Relaxed structures from a DFT study of these cases:
- an O vacancy with 2 N in place of 2 O beside it near the interface of amorphous HfO2 on amorphous In3GaZn2O8
- an O vacancy near the interface of amorphous HfO2 on amorphous In3GaZn2O8

They can include metastable forms and reference structures, such as a clean host or a free molecule. Learned potentials proposed many of the starting structures, and made any amorphous part.

A periodic cell (Ga10Hf40In30N2O157Zn20, charge +3, net moment 1 μB), relaxed in HSE06:
259
Lattice="11 0 0 0 11 0 0 0 26.6804" pbc="T T T"
In 1.708 9.214 0.304
O 4.287 5.732 0.358
O 5.069 0.022 0.562
Ga 0.803 4.056 0.749
O 3.455 8.235 0.765
In 9.63 1.774 0.941
O 10.51 5.385 0.954
Zn 5.119 1.919 1.119
O 0.377 7.766 1.16
O 6.964 5.253 1.369
Zn 6.864 7.295 1.386
O 8.822 7.322 1.504
O 7.476 9.653 1.475
O 0.593 2.528 1.853
In 9.615 9.33 1.879
In 1.916 0.885 1.976
In 4.881 9.47 1.954
O 0.717 10.162 1.954
O 1.851 4.979 2.091
In 3.623 6.465 2.152
Zn 7.229 0.381 2.3
In 8.836 5.274 2.305
O 3.558 2.12 2.393
Ga 0.657 6.431 2.446
O 9.252 0.382 2.532
O 6.391 2.231 2.634
O 9.149 3.177 2.674
Zn 6.084 4.178 2.741
O 5.374 7.574 2.78
O 3.173 10.368 2.963
Zn 3.016 3.73 3.285
O 2.07 7.27 3.352
O 4.503 5.009 3.547
O 5.855 10.599 3.585
Zn 4.373 0.858 3.742
O 10.356 5.992 3.698
In 1.601 9.216 3.746
In 10.987 3.281 3.824
Zn 7.843 2.329 3.987
O 7.484 5.237 3.963
O 10.337 9.085 4
O 0.763 1.242 4.184
In 10.035 0.124 4.551
In 5.804 6.573 4.642
O 1.824 3.747 4.879
O 7.428 7.984 4.932
In 9.454 7.397 5.022
O 8.098 0.604 5.057
In 6.748 9.861 5.34
O 3.646 1.446 5.387
O 9.745 3.483 5.463
Ga 8.01 4.609 5.635
O 7.081 3.001 5.706
O 3.928 6.921 5.774
O 1.945 9.225 5.814
In 1.674 1.581 6.063
In 2.698 5.249 6.062
O 6.368 5.475 6.332
O 4.809 9.743 6.382
O 10.837 0.281 6.541
O 9.148 5.771 6.557
Ga 3.454 8.493 6.565
Ga 4.316 0.485 6.795
Zn 5.527 3.577 6.826
O 10.063 8.19 6.839
In 7.678 1.424 7.037
Zn 0.45 9.45 7.014
O 1.052 5.646 7.243
In 10.555 4.123 7.322
O 7.388 10.358 7.29
O 5.606 1.587 7.443
O 3.819 4.234 7.445
O 2.752 0.556 7.765
O 0.926 2.547 7.829
Ga 9.452 6.927 8.023
O 9.141 2.492 8.065
Zn 6.632 6.064 8.105
O 3.017 8.238 8.441
In 10.548 0.93 8.511
O 6.435 4.127 8.701
Zn 1.576 6.742 8.707
O 7.809 7.462 8.717
O 0.576 9.982 8.965
O 9.599 5.048 9.119
In 7.105 9.452 9.064
Zn 2.217 2.258 9.276
Zn 5.467 1.4 9.412
In 4.435 4.559 9.425
In 2.704 10.184 9.356
O 10.798 7.31 9.457
In 8.095 3.512 9.736
O 5.508 6.366 9.744
O 4.833 10.544 9.69
O 7.317 1.494 9.774
O 8.939 10.166 9.781
O 4.063 2.608 9.896
O 2.755 5.952 10.107
Ga 10.351 9.031 10.107
O 10.454 1.333 10.512
In 4.068 7.565 10.46
O 2.353 0.696 10.705
Ga 9.763 6.071 10.724
O 6.184 8.859 10.916
O 1.574 3.19 10.961
In 8.537 0.733 11.232
O 9.036 7.765 11.229
O 8.048 5.268 11.267
In 6.98 6.992 11.349
O 3.175 9.098 11.468
Ga 5.007 10.219 11.569
Zn 0.774 0.362 11.702
O 8.691 2.834 11.778
In 2.079 4.971 11.839
O 0.07 9.518 11.799
In 3.582 2.032 11.914
In 10.76 3.037 11.937
O 10.926 5.332 11.943
O 3.973 4.119 12.102
O 5.44 0.953 12.236
O 5.107 6.811 12.478
In 1.5 8.426 12.837
O 8.037 10.607 12.896
Zn 7.992 4.204 12.956
In 9.141 8.794 13.044
O 10.842 1.292 13.157
Ga 4.848 5.167 13.273
O 2.188 6.491 13.353
O 2.646 1.026 13.517
O 5.086 9.884 13.537
O 1.137 3.796 13.702
O 7.539 7.614 13.719
O 6.327 4.251 13.814
O 10.712 7.661 13.773
Zn 5.677 8.079 13.908
Hf 6.318 0.437 14.198
Hf 0.204 5.707 14.169
N 9.381 4.641 14.305
Zn 3.352 10.442 14.403
Hf 1.22 1.981 14.67
O 2.308 8.777 14.711
Zn 9.821 0.635 14.777
O 4.17 5.285 15.004
O 5.185 1.924 15.072
O 8.044 0.473 15.322
N 9.453 5.566 15.314
Zn 7.857 6.747 15.433
Hf 3.08 6.987 15.434
O 0.531 10.897 15.384
O 10.46 2.371 15.61
O 4.874 7.968 15.659
Hf 5.722 3.92 15.787
O 1.331 5.998 15.912
O 5.82 10.737 16.109
O 2.45 2.401 16.193
O 7.421 2.829 16.341
O 3.093 10.734 16.329
O 6.661 5.536 16.447
Hf 9.247 3.713 16.479
Hf 1.364 9.73 16.729
Hf 4.323 1.221 16.867
O 7.641 7.986 16.952
Hf 5.783 8.939 17.21
Hf 7.747 0.905 17.291
O 4.59 3.388 17.349
O 2.528 7.823 17.311
O 10.777 8.204 17.36
O 0.136 4.202 17.546
O 9.449 10.711 17.641
Hf 2.003 3.321 17.9
Hf 0.839 6.506 17.879
O 8.691 4.792 18.089
O 9.206 2.148 18.153
O 5.925 1.272 18.286
Hf 9.027 8.803 18.319
Hf 7.051 6.021 18.386
O 5.34 7.411 18.47
O 4.5 9.899 18.534
O 7.203 10.036 18.481
O 1.256 10.688 18.474
O 3.32 1.859 18.669
O 2.233 5.144 18.779
O 0.84 2.172 19.067
Hf 10.46 0.588 19.225
O 5.993 4.768 19.337
Hf 10.065 3.734 19.426
Hf 5.207 2.982 19.485
O 10.706 5.881 19.538
O 8.342 7.226 19.481
Hf 3.68 8.155 19.495
O 1.529 7.665 19.704
O 10.043 9.485 19.939
Hf 5.892 10.712 20.05
Hf 2.477 0.677 20.124
O 6.804 2.39 20.494
O 9.803 1.977 20.648
O 8.65 4.529 20.638
O 4.488 1.027 20.726
Hf 1.542 5.743 20.741
O 3.63 6.556 20.722
O 2.677 9.71 20.743
O 5.045 9.047 20.933
O 0.593 0.197 20.991
O 0.456 3.99 21.041
O 4.282 3.683 21.17
Hf 9.287 6.344 21.16
Hf 0.679 9.075 21.211
O 7.333 10.599 21.367
O 2.261 1.925 21.726
O 0.12 6.981 21.873
Hf 7.498 3.459 21.976
Hf 0.258 2.127 22.11
O 8.031 7.592 22.109
Hf 4.407 5.482 22.299
O 6.416 5.174 22.41
O 2.252 5.615 22.6
Hf 4.129 2.139 22.687
Hf 3.886 9.134 22.666
Hf 8.191 9.503 22.693
O 1.949 8.563 22.831
O 10.214 9.387 22.782
O 8.875 5.329 23.024
O 4.187 0.035 23.143
O 6.194 2.331 23.217
O 8.918 2.585 23.228
O 4.791 7.365 23.291
O 0.569 0.674 23.718
O 4.034 4.025 23.661
O 0.428 3.243 23.816
Hf 7.267 6.556 23.824
Hf 1.347 6.873 23.88
O 8.618 10.893 24.247
O 7.274 8.611 24.289
Hf 9.714 4.21 24.547
O 3.185 1.81 24.581
Hf 7.524 1.673 24.652
Hf 10.51 10.229 24.706
O 6.137 0.169 24.943
O 10.941 5.892 24.926
O 3.759 9.195 24.876
O 5.748 5.802 25.029
O 2.806 6.312 25.069
Hf 4.13 0.118 25.311
Hf 1.156 1.893 25.267
O 0.597 8.49 25.261
O 8.009 3.493 25.409
O 8.449 6.201 25.447
Hf 3.832 4.309 25.631
Hf 4.482 7.374 25.636
Hf 7.308 9.883 26.101
O 10.847 0.548 26.195
O 10.565 3.114 26.194
O 9.303 9.134 26.203
O 5.255 3.108 26.322
O 2.136 3.513 26.287
Zn 6.708 4.583 26.301
Hf 10.015 7.113 26.369
O 2.375 0.256 26.529
O 7.941 0.959 26.625
O 6.016 8.318 26.606

A periodic cell (Ga10Hf40In30N2O157Zn20, charge +2), relaxed in HSE06:
259
Lattice="11 0 0 0 11 0 0 0 26.6804" pbc="T T T"
O 4.371 5.768 0.345
In 1.728 9.225 0.271
O 5.077 10.997 0.512
Ga 0.821 4.067 0.736
O 3.492 8.276 0.73
In 9.634 1.813 0.941
O 10.502 5.384 0.91
Zn 5.099 1.854 1.098
O 0.412 7.772 1.114
O 7.043 5.282 1.41
Zn 6.903 7.362 1.41
O 8.855 7.352 1.549
O 7.434 9.689 1.472
In 9.611 9.398 1.789
In 1.902 0.939 1.923
O 0.594 2.581 1.889
O 1.943 5.063 1.941
O 0.701 10.205 1.891
In 4.87 9.518 1.971
In 3.664 6.527 2.112
Zn 7.228 0.403 2.365
O 3.571 2.141 2.401
Zn 5.923 4.133 2.436
In 8.9 5.276 2.352
Ga 0.74 6.452 2.398
O 9.243 0.415 2.475
O 6.445 2.281 2.521
O 9.176 3.217 2.766
O 5.398 7.623 2.755
O 3.124 10.411 2.915
Zn 3.03 3.806 3.221
O 2.118 7.349 3.282
O 4.601 5.046 3.454
O 5.774 10.695 3.579
O 10.497 5.982 3.653
In 1.534 9.253 3.676
Zn 4.224 0.858 3.827
O 10.256 9.118 3.887
Zn 7.766 2.483 3.97
In 0 3.364 3.983
O 7.903 5.673 4.232
O 0.674 1.295 4.281
In 9.947 0.145 4.511
In 5.776 6.625 4.65
O 1.862 3.973 4.716
In 9.24 7.413 4.67
O 8.014 0.717 4.939
O 7.289 8.135 4.906
In 6.654 9.974 5.365
O 3.51 1.362 5.494
O 9.789 3.693 5.622
O 7.067 3.153 5.682
O 3.833 6.968 5.686
O 1.853 9.374 5.724
Ga 8.101 4.702 5.843
In 2.627 5.274 6.114
In 1.557 1.134 6.206
O 6.334 5.57 6.338
O 4.766 9.746 6.389
O 10.652 0.086 6.526
Ga 3.34 8.533 6.511
O 9.925 7.938 6.555
Ga 4.311 0.478 6.905
In 7.667 1.505 6.933
Zn 5.521 3.669 6.912
Zn 0.305 9.228 6.935
O 7.496 10.437 7.235
O 0.994 5.495 7.336
O 5.61 1.647 7.416
O 3.826 4.354 7.488
O 8.839 5.338 7.459
In 10.561 3.969 7.637
O 2.772 0.333 7.873
O 0.867 2.277 7.879
Ga 9.232 7.043 7.953
O 9.096 2.36 8.096
Zn 6.349 6.152 8.128
O 2.714 8.186 8.241
In 10.354 0.689 8.57
O 6.33 4.239 8.841
Zn 1.502 6.664 8.751
O 7.613 7.581 8.767
O 0.434 9.795 8.838
In 7.09 9.665 9.091
Zn 2.152 2.068 9.31
O 10.547 7.123 9.315
Zn 5.484 1.477 9.432
In 4.266 4.584 9.54
In 2.589 9.921 9.452
O 5.244 10.522 9.594
O 3.99 2.562 9.845
In 8.036 3.572 9.83
O 10.061 4.32 9.807
O 5.188 6.551 9.751
O 7.305 1.604 9.888
O 8.98 10.183 9.858
O 2.562 5.87 10.229
Ga 10.352 8.894 10.172
O 2.312 0.574 10.643
O 10.471 1.229 10.561
Ga 9.815 5.97 10.813
In 6.898 6.986 10.92
O 1.675 3.076 11.135
O 8.018 5.337 11.24
In 3.738 7.269 11.2
In 8.539 0.864 11.322
O 9.196 7.76 11.294
O 6.66 9.011 11.289
O 3.581 9.246 11.272
O 0.661 9.204 11.472
Ga 5.178 10.205 11.503
In 10.7 3.051 11.662
Zn 0.804 0.185 11.793
In 3.471 1.976 11.882
O 8.655 2.901 11.982
O 4.011 4.157 12.014
In 2.022 4.909 12.129
O 5.308 0.955 12.246
N 10.95 5.385 12.19
O 5.33 6.711 12.491
In 8.425 8.895 12.84
O 7.79 10.886 12.927
O 2.599 6.834 13.127
O 10.787 1.177 13.164
Zn 8.203 4.356 13.224
Ga 5.01 5.05 13.218
In 0.702 8.149 13.248
O 10.924 6.175 13.41
O 2.54 0.884 13.472
O 5.11 9.888 13.634
O 1.388 3.702 13.886
O 6.365 4.057 13.872
Zn 5.65 8.049 13.926
O 7.446 7.586 13.99
O 10.081 9.191 13.982
Hf 6.241 0.508 14.201
Zn 3.269 10.283 14.272
Zn 9.774 0.023 14.56
Hf 1.113 1.75 14.672
O 2.014 8.777 14.791
N 9.051 4.948 14.947
O 4.136 5.257 14.896
Hf 0.112 4.765 15.006
O 4.989 1.892 15.117
Hf 3.056 7.01 15.244
O 8.084 0.589 15.325
Zn 8.011 6.513 15.427
O 10.502 2.802 15.467
O 0.454 0.065 15.676
O 4.771 7.977 15.652
Hf 5.521 3.888 15.793
O 1.337 6.172 15.859
O 2.391 2.24 16.21
O 5.897 10.743 16.186
O 3.12 10.603 16.269
O 7.097 2.683 16.482
Hf 8.858 3.565 16.488
O 6.597 5.396 16.491
Hf 1.365 9.693 16.757
Hf 4.242 1.113 16.885
O 7.619 7.836 16.994
Hf 5.771 8.865 17.187
Hf 7.653 0.745 17.269
O 0.265 4.437 17.271
O 4.373 3.415 17.404
O 2.559 7.828 17.385
O 10.781 8.174 17.38
O 9.396 10.637 17.68
Hf 2.096 3.307 17.843
Hf 0.915 6.517 17.89
O 8.716 4.767 18.043
O 9.191 2.093 18.062
O 5.844 1.199 18.349
Hf 9.016 8.723 18.322
Hf 7.004 5.997 18.374
O 5.328 7.359 18.472
O 4.482 9.846 18.514
O 7.167 9.933 18.486
O 1.281 10.68 18.522
O 3.269 1.793 18.706
O 2.243 5.118 18.823
O 0.75 2.265 18.916
Hf 10.465 0.586 19.158
Hf 10.095 3.724 19.347
O 5.989 4.705 19.332
Hf 3.642 8.116 19.449
Hf 5.177 2.931 19.49
O 10.72 5.829 19.52
O 8.334 7.151 19.493
O 1.513 7.636 19.74
O 10.035 9.414 19.949
Hf 5.873 10.672 20.036
Hf 2.478 0.623 20.166
O 6.791 2.369 20.496
O 9.805 1.971 20.574
O 8.688 4.47 20.607
Hf 1.545 5.703 20.748
O 3.626 6.542 20.732
O 4.483 0.998 20.753
O 2.673 9.671 20.755
O 5.04 9.017 20.919
O 0.567 0.199 20.969
O 0.448 3.956 21.032
Hf 9.299 6.298 21.139
O 4.269 3.66 21.178
Hf 0.656 9.047 21.204
O 7.337 10.584 21.339
O 2.244 1.909 21.733
Hf 7.5 3.449 21.945
O 0.116 6.946 21.876
Hf 0.225 2.114 22.083
O 8.06 7.573 22.094
Hf 4.415 5.465 22.292
O 6.426 5.175 22.369
O 2.259 5.583 22.614
Hf 3.884 9.105 22.635
Hf 4.13 2.127 22.68
Hf 8.204 9.488 22.657
O 1.948 8.535 22.829
O 10.227 9.374 22.778
O 8.873 5.305 23.01
O 4.178 0.008 23.125
O 6.2 2.33 23.209
O 8.941 2.566 23.19
O 4.799 7.349 23.287
O 0.568 0.663 23.703
O 4.058 4.016 23.676
O 0.428 3.234 23.8
Hf 7.279 6.556 23.797
Hf 1.364 6.858 23.877
O 8.623 10.883 24.216
O 7.279 8.615 24.255
Hf 9.73 4.204 24.527
Hf 7.548 1.667 24.621
O 3.199 1.796 24.565
Hf 10.509 10.23 24.693
O 6.138 0.182 24.915
O 10.94 5.889 24.912
O 3.751 9.177 24.854
O 5.771 5.789 24.997
O 2.821 6.304 25.088
Hf 1.164 1.89 25.242
O 0.589 8.489 25.245
Hf 4.128 0.097 25.272
O 8.017 3.498 25.378
O 8.447 6.21 25.44
Hf 3.848 4.332 25.639
Hf 4.519 7.381 25.612
Hf 7.295 9.902 26.084
O 10.855 0.555 26.179
O 10.576 3.114 26.186
O 9.295 9.143 26.208
O 2.151 3.497 26.267
Zn 6.769 4.642 26.294
O 5.267 3.182 26.417
Hf 10.027 7.103 26.367
O 2.386 0.269 26.505
O 7.969 0.97 26.578
O 6.066 8.296 26.562

A periodic cell (Ga10Hf40In30N2O157Zn20, charge +2), relaxed in HSE06:
259
Lattice="11 0 0 0 11 0 0 0 26.6804" pbc="T T T"
O 4.368 5.776 0.347
In 1.724 9.233 0.269
O 5.069 0.009 0.519
Ga 0.822 4.073 0.737
O 3.485 8.283 0.733
In 9.633 1.821 0.939
O 10.501 5.388 0.914
Zn 5.083 1.866 1.098
O 0.41 7.778 1.119
O 7.037 5.293 1.417
Zn 6.901 7.374 1.415
O 7.43 9.685 1.472
O 8.854 7.354 1.56
In 9.606 9.398 1.786
In 1.894 0.944 1.929
O 0.591 2.591 1.894
O 1.942 5.069 1.943
O 0.694 10.211 1.893
In 4.864 9.522 1.968
In 3.66 6.535 2.113
Zn 7.216 0.417 2.328
O 3.563 2.147 2.408
Zn 5.915 4.141 2.432
In 8.896 5.273 2.352
Ga 0.735 6.454 2.399
O 9.232 0.416 2.468
O 6.432 2.289 2.524
O 9.168 3.215 2.771
O 5.391 7.629 2.761
O 3.118 10.416 2.916
Zn 3.024 3.815 3.22
O 2.112 7.349 3.289
O 4.596 5.051 3.459
O 5.772 10.705 3.571
O 10.495 5.974 3.654
In 1.529 9.255 3.669
Zn 4.221 0.863 3.827
O 10.251 9.116 3.89
Zn 7.751 2.481 3.972
In 10.997 3.367 3.982
O 7.901 5.666 4.242
O 0.668 1.292 4.272
In 9.932 0.151 4.489
O 1.859 3.974 4.718
In 5.771 6.624 4.651
In 9.229 7.408 4.658
O 8.005 0.723 4.944
O 7.282 8.135 4.903
In 6.648 9.978 5.349
O 3.5 1.342 5.499
O 9.786 3.692 5.624
O 7.059 3.15 5.693
O 3.826 6.964 5.696
O 1.849 9.385 5.721
Ga 8.098 4.695 5.853
In 2.627 5.268 6.119
In 1.548 1.088 6.19
O 6.335 5.571 6.343
O 4.763 9.736 6.393
O 10.633 0.06 6.498
Ga 3.332 8.532 6.514
O 9.918 7.883 6.556
Ga 4.3 0.462 6.912
In 7.649 1.501 6.941
Zn 5.513 3.668 6.919
Zn 0.28 9.197 6.896
O 7.477 10.431 7.229
O 0.991 5.476 7.345
O 5.591 1.644 7.417
O 3.823 4.36 7.506
O 8.831 5.286 7.5
In 10.57 3.944 7.63
O 2.763 0.317 7.888
O 0.853 2.242 7.861
Ga 9.229 6.999 7.964
O 9.097 2.35 8.099
Zn 6.327 6.147 8.132
O 2.705 8.185 8.243
In 10.33 0.651 8.53
Zn 1.495 6.67 8.739
O 6.32 4.239 8.848
O 7.607 7.553 8.76
O 0.398 9.764 8.791
In 7.05 9.622 9.066
Zn 2.173 2.04 9.258
O 10.543 7.077 9.332
Zn 5.461 1.455 9.429
In 2.535 9.902 9.476
In 4.269 4.58 9.56
O 5.231 10.508 9.599
O 3.979 2.555 9.845
In 8.037 3.576 9.816
O 5.19 6.548 9.77
O 8.941 10.144 9.82
O 7.285 1.621 9.853
O 10.084 4.294 9.862
Ga 10.321 8.867 10.134
O 2.554 5.903 10.23
O 10.435 1.125 10.536
O 2.294 0.59 10.645
Ga 9.813 5.931 10.861
In 6.909 6.979 10.935
O 1.643 3.126 11.058
In 3.76 7.272 11.221
In 8.472 0.817 11.27
O 8.015 5.312 11.252
O 9.168 7.738 11.268
O 6.651 9.002 11.284
O 0.714 9.198 11.348
O 3.564 9.248 11.293
Ga 5.174 10.197 11.518
In 10.706 2.906 11.595
Zn 0.79 0.156 11.781
In 3.469 1.982 11.879
O 8.676 2.863 11.967
O 4.01 4.172 11.979
In 2.006 4.931 12.066
O 5.319 0.957 12.234
N 10.909 5.486 12.371
O 5.339 6.702 12.518
In 8.47 8.885 12.849
O 7.799 10.877 12.917
O 10.868 1.235 13.137
O 2.566 6.82 13.146
Zn 8.167 4.308 13.212
Ga 4.967 5.041 13.245
In 0.83 8.297 13.19
O 10.723 6.54 13.364
O 2.604 0.873 13.482
O 5.122 9.883 13.629
O 1.525 3.663 13.775
O 10.176 9.354 13.832
O 6.349 4.056 13.86
Zn 5.637 8.037 13.956
O 7.457 7.673 14.057
Hf 6.261 0.503 14.201
Zn 3.319 10.277 14.33
Zn 9.799 0.118 14.521
Hf 0.076 4.857 14.557
Hf 1.211 1.794 14.67
O 2.034 8.765 14.824
N 9.032 4.954 14.916
O 4.14 5.25 14.926
O 5.055 1.899 15.142
O 8.104 0.615 15.308
Hf 3.018 6.959 15.322
O 10.632 2.942 15.356
Zn 7.989 6.505 15.433
O 0.47 0.111 15.664
O 4.729 7.977 15.666
Hf 5.614 3.893 15.827
O 1.248 5.97 15.83
O 2.421 2.263 16.242
O 5.916 10.739 16.173
O 3.11 10.617 16.294
O 7.25 2.769 16.485
Hf 9.068 3.63 16.514
O 6.553 5.492 16.498
Hf 1.334 9.706 16.747
Hf 4.269 1.126 16.896
O 7.628 7.857 17.005
Hf 5.784 8.873 17.178
Hf 7.7 0.799 17.258
O 2.499 7.731 17.314
O 4.446 3.4 17.406
O 10.768 8.154 17.364
O 0.183 4.253 17.553
O 9.418 10.645 17.67
Hf 2.066 3.288 17.893
Hf 0.854 6.455 17.869
O 8.721 4.831 18.043
O 9.257 2.09 18.084
O 5.885 1.221 18.33
Hf 9.011 8.738 18.32
Hf 7.016 6.014 18.387
O 5.323 7.382 18.476
O 4.486 9.857 18.502
O 7.18 9.958 18.483
O 1.276 10.638 18.53
O 3.31 1.798 18.706
O 2.251 5.132 18.808
O 0.841 2.164 19.047
Hf 10.463 0.562 19.2
O 5.998 4.724 19.349
Hf 10.12 3.724 19.392
Hf 5.196 2.944 19.485
O 8.33 7.186 19.513
Hf 3.656 8.129 19.462
O 10.718 5.871 19.556
O 1.525 7.651 19.721
O 10.036 9.437 19.953
Hf 5.882 10.683 20.024
Hf 2.467 0.649 20.154
O 6.806 2.374 20.498
O 9.806 1.966 20.613
O 8.681 4.498 20.613
O 4.49 1.005 20.748
Hf 1.556 5.733 20.742
O 3.632 6.555 20.735
O 2.68 9.686 20.758
O 5.042 9.022 20.911
O 0.576 0.186 21.002
O 0.467 3.969 21.036
Hf 9.299 6.32 21.146
O 4.277 3.668 21.177
Hf 0.671 9.054 21.202
O 7.33 10.588 21.343
O 2.256 1.913 21.744
Hf 7.508 3.458 21.948
O 0.126 6.962 21.89
Hf 0.245 2.114 22.092
O 8.054 7.586 22.108
Hf 4.42 5.468 22.293
O 6.43 5.181 22.38
O 2.264 5.597 22.611
Hf 3.888 9.117 22.632
Hf 4.14 2.13 22.677
Hf 8.202 9.501 22.665
O 1.953 8.547 22.832
O 10.223 9.383 22.784
O 8.877 5.319 23.021
O 4.19 0.016 23.128
O 6.205 2.341 23.216
O 8.934 2.581 23.21
O 4.802 7.36 23.288
O 0.573 0.669 23.712
O 4.058 4.021 23.675
O 0.43 3.239 23.806
Hf 7.279 6.564 23.802
Hf 1.361 6.867 23.872
O 8.62 10.894 24.228
O 7.278 8.626 24.265
Hf 9.729 4.209 24.532
Hf 7.545 1.681 24.633
O 3.201 1.801 24.566
Hf 10.508 10.236 24.694
O 6.137 0.191 24.923
O 10.941 5.897 24.916
O 3.747 9.186 24.856
O 5.767 5.796 25
O 2.82 6.309 25.087
Hf 1.168 1.894 25.25
O 0.588 8.496 25.248
Hf 4.128 0.104 25.274
O 8.024 3.503 25.403
O 8.442 6.218 25.45
Hf 3.848 4.341 25.637
Hf 4.514 7.389 25.609
Hf 7.295 9.903 26.082
O 10.852 0.562 26.184
O 10.581 3.12 26.19
O 9.295 9.146 26.213
O 2.155 3.502 26.273
Zn 6.769 4.656 26.297
O 5.268 3.192 26.42
Hf 10.028 7.106 26.369
O 2.382 0.279 26.509
O 7.961 0.973 26.595
O 6.058 8.304 26.566
